Relaxed crystal structures

CdSn2Bi2 (I4/mmm), relaxed in r2SCAN+rVV10:
{"group": "I4/mmm", "cell": {"a": 4.914, "c": 14.292}, "sites": [["Cd", "2a", 0, 0, 0], ["Sn", "4d", 0, 0.5, 0.25], ["Bi", "4e", 0, 0, 0.3812]]}

CdPb2Bi2 (I4/mmm), relaxed in r2SCAN+rVV10:
{"group": "I4/mmm", "cell": {"a": 5.054, "c": 14.052}, "sites": [["Cd", "2a", 0, 0, 0], ["Pb", "4d", 0, 0.5, 0.25], ["Bi", "4e", 0, 0, 0.3874]]}

HgGe2Bi2 (I4/mmm), relaxed in r2SCAN+rVV10:
{"group": "I4/mmm", "cell": {"a": 4.538, "c": 14.324}, "sites": [["Hg", "2a", 0, 0, 0], ["Ge", "4d", 0, 0.5, 0.25], ["Bi", "4e", 0, 0, 0.3751]]}

HgPb2Bi2 (I4/mmm), relaxed in r2SCAN+rVV10:
{"group": "I4/mmm", "cell": {"a": 5.217, "c": 13.402}, "sites": [["Hg", "2a", 0, 0, 0], ["Pb", "4d", 0, 0.5, 0.25], ["Bi", "4e", 0, 0, 0.3837]]}

HgPb2Sb2 (I4/mmm), relaxed in r2SCAN+rVV10:
{"group": "I4/mmm", "cell": {"a": 5.575, "c": 11.225}, "sites": [["Hg", "2a", 0, 0, 0], ["Pb", "4d", 0, 0.5, 0.25], ["Sb", "4e", 0, 0, 0.3746]]}
